Relaxed surfaces of BiInS2 (R-3m)

Miller indices refer to the conventional cell with roughly a = 4.0 Å, c = 21.3 Å. A slab's termination, or an adsorbate's site, needn't be the most stable one. Unless it was free, the lattice is the bulk crystal's, which may come from another functional.

A (0001) slab (4 Bi, 4 In and 8 S atoms), relaxed in r2SCAN+rVV10:
16
Lattice="4.0966 0 0 0 7.0955 0 0 0 28.5399" pbc="T T F"
In 0 0.075 7.405
S 2.048 6.036 9.096
S 0 2.267 9.198
Bi 2.048 1.199 10.708
Bi 0 4.746 10.74
S 2.048 3.64 12.277
S 0 6.995 12.361
In 2.048 5.932 14.229
In 0 2.346 14.311
S 2.048 1.284 16.178
S 0 4.639 16.263
Bi 2.048 3.532 17.8
Bi 0 7.079 17.832
S 2.048 6.011 19.342
S 0 2.242 19.444
In 2.048 1.107 21.135

A (0001) slab (2 Bi, 2 In and 4 S atoms), relaxed in r2SCAN+rVV10 with the first 3 atoms held:
8
Lattice="4.0966 0 0 -2.0483 3.5477 0 0 0 26.6203" pbc="T T F"
In 0 0 12.35
S 0 2.365 14.27
Bi 2.048 1.183 15.87
S 0 0 7.559
Bi 0 2.365 8.926
S 2.048 1.183 10.804
S 0 0 17.68
In 0 2.365 19.333

A (10-17) slab (14 Bi, 14 In and 28 S atoms), relaxed in r2SCAN+rVV10:
56
Lattice="8.1932 0 0 -2.0483 10.8668 0 0 0 30.5486" pbc="T T F"
In 0.023 6.839 7.386
S 1.906 4.805 8.013
S 6.281 4.806 8.031
Bi 4.091 2.7 8.525
Bi 0.001 2.935 8.488
In 2.039 9.647 8.871
S 2.166 0.922 8.998
S 6.014 0.918 9.015
In 6.11 9.603 9.505
S 4.11 7.444 10.173
S -0.019 7.452 10.201
Bi 2.065 5.589 10.598
Bi 6.122 5.585 10.597
S 0.015 3.555 11.027
S 4.073 3.599 10.989
In 2.055 1.379 11.814
In 6.125 1.413 11.834
S 6.122 10.101 12.4
S 2.059 10.116 12.536
Bi 4.094 8.196 12.945
Bi -0.003 8.176 13.021
S 2.017 6.246 13.508
S 6.164 6.253 13.549
In -0.009 4.093 14.081
In 4.11 4.064 14.107
S 2.078 1.933 14.9
S 6.115 1.924 14.929
Bi 2.063 10.85 15.241
Bi 8.178 0.017 15.307
S -0.029 8.934 15.648
S 4.127 8.943 15.619
In 6.132 6.803 16.442
In 2.057 6.774 16.468
S 0.031 4.621 17.041
S 4.077 4.614 16.999
Bi 2.052 2.69 17.528
Bi 6.147 2.671 17.604
S -0.011 0.751 18.012
S 4.119 0.766 18.149
In -0.007 9.488 18.735
In 4.117 9.453 18.715
S 2.033 7.312 19.522
S 6.168 7.268 19.56
Bi -0.017 5.278 19.95
Bi 4.12 5.282 19.951
S 2.068 3.414 20.347
S 6.131 3.423 20.375
In 4.131 1.264 21.043
S 4.227 9.949 21.533
S -0.117 9.945 21.551
In 0.01 1.22 21.678
Bi 6.15 8.166 22.024
Bi 2.047 7.932 22.061
S 0.143 6.062 22.535
S 3.96 6.061 22.518
In 2.025 4.028 23.162
